Relaxed structures: Fm-3m Rb2Se(110) on I4mm Pb2ZrTiO6(100) [perovskite (110)]

1 cell of Rb2Se(110) on 1 of Pb2ZrTiO6(100), with [1-10] along [010]; the film is strained by +3.7% and +0.5% in the plane and −1.6% along its normal. The learned potential PET-MAD placed the film on the substrate, for up to three pairs of terminations. DFT then relaxed up to 6 Å on each side of the interface, with the rest of the substrate held and the rest of the film rigid, and the same atoms of each slab alone.

The interface (42 O, 14 Pb, 14 Rb, 7 Se, 7 Ti and 7 Zr atoms), relaxed in r2SCAN+rVV10:
91
Lattice="5.683 0 0 0 8.287 0 0 0 51.2" pbc="T T F"
O 4.354 2.398 6.753
O 1.814 6.647 6.793
Pb 3.121 4.222 7.477
Pb 2.779 0.2 7.753
O 5.481 4.531 7.885
Zr 0.247 6.495 7.928
O 0.293 0.46 7.984
Ti 5.592 2.329 8.02
O 1.728 2.713 8.869
O 4.044 6.805 9.131
O 4.578 2.457 9.512
O 1.276 6.538 9.567
O 2.655 0.429 10.588
Zr 2.811 2.402 10.62
Ti 2.923 6.496 10.617
O 3.03 4.661 10.693
Pb 0.16 0.108 10.765
Pb 5.585 4.305 10.817
O 1.462 6.78 12.069
O 4.221 6.78 12.069
O 1.379 2.637 12.152
O 4.304 2.637 12.152
Pb 2.841 0.069 13.531
O 0 0.53 13.531
Ti 0 2.364 13.531
Pb 2.841 4.212 13.531
O 0 4.537 13.531
Zr 0 6.49 13.531
O 1.379 2.637 14.91
O 4.304 2.637 14.91
O 1.462 6.78 14.994
O 4.221 6.78 14.994
Pb 0 0.069 16.373
O 2.841 0.393 16.373
Zr 2.841 2.346 16.373
Pb 0 4.212 16.373
O 2.841 4.674 16.373
Ti 2.841 6.507 16.373
O 1.379 2.637 17.835
O 4.304 2.637 17.835
O 1.462 6.78 17.752
O 4.221 6.78 17.752
Pb 2.841 0.069 19.214
O 0 0.53 19.214
Ti 0 2.364 19.214
Pb 2.841 4.212 19.214
O 0 4.537 19.214
Zr 0 6.49 19.214
O 4.087 6.715 20.525
O 1.379 2.637 20.593
O 4.304 2.637 20.593
O 1.381 6.727 20.816
Pb 5.531 4.38 22.004
Ti 2.862 6.552 22.05
Pb 5.549 0.197 22.087
O 2.978 0.352 22.092
Zr 2.785 2.339 22.065
O 2.869 4.66 22.171
O 4.614 6.596 23.085
O 4.401 2.635 23.375
O 1.627 2.529 23.727
O 1.894 6.694 23.738
O 0.11 0.433 24.597
Ti 5.607 2.384 24.726
Pb 2.617 4.543 24.676
O 0.274 4.554 24.773
Zr 5.607 6.58 24.892
Pb 2.649 0.114 25.104
O 3.983 6.674 25.867
O 4.944 2.468 26.315
Se 1.349 6.9 27.475
Rb 4.411 4.66 27.748
Rb 4.378 0.484 27.981
Rb 1.485 4.809 30.447
Rb 1.478 0.737 30.489
Se 4.309 2.746 30.629
Rb 4.323 0.659 33.285
Rb 4.329 4.835 33.286
Se 1.484 6.89 33.286
Rb 1.487 0.692 36.067
Se 4.325 2.747 36.067
Rb 1.482 4.803 36.066
Rb 4.323 0.659 38.847
Rb 4.329 4.835 38.847
Se 1.484 6.89 38.848
Rb 1.482 0.719 41.572
Rb 1.479 4.774 41.569
Se 4.317 2.748 41.741
Se 1.473 6.891 44.196
Rb 4.318 0.513 44.432
Rb 4.323 4.982 44.427

The strained slab of Fm-3m Rb2Se(110) alone (14 Rb and 7 Se atoms), relaxed in r2SCAN+rVV10:
21
Lattice="5.683 0 0 0 8.287 0 0 0 30.24" pbc="T T F"
Rb 4.324 0.502 6.755
Rb 4.328 4.971 6.757
Se 1.479 6.88 6.99
Se 4.325 2.738 9.447
Rb 1.49 0.709 9.613
Rb 1.487 4.765 9.617
Rb 4.329 0.65 12.338
Rb 4.334 4.826 12.339
Se 1.489 6.881 12.34
Rb 1.492 0.683 15.12
Se 4.331 2.738 15.12
Rb 1.487 4.794 15.119
Rb 4.329 0.65 17.9
Rb 4.334 4.826 17.901
Se 1.489 6.881 17.901
Rb 1.488 0.71 20.626
Rb 1.485 4.765 20.622
Se 4.323 2.739 20.794
Se 1.479 6.882 23.249
Rb 4.323 0.504 23.485
Rb 4.328 4.973 23.48
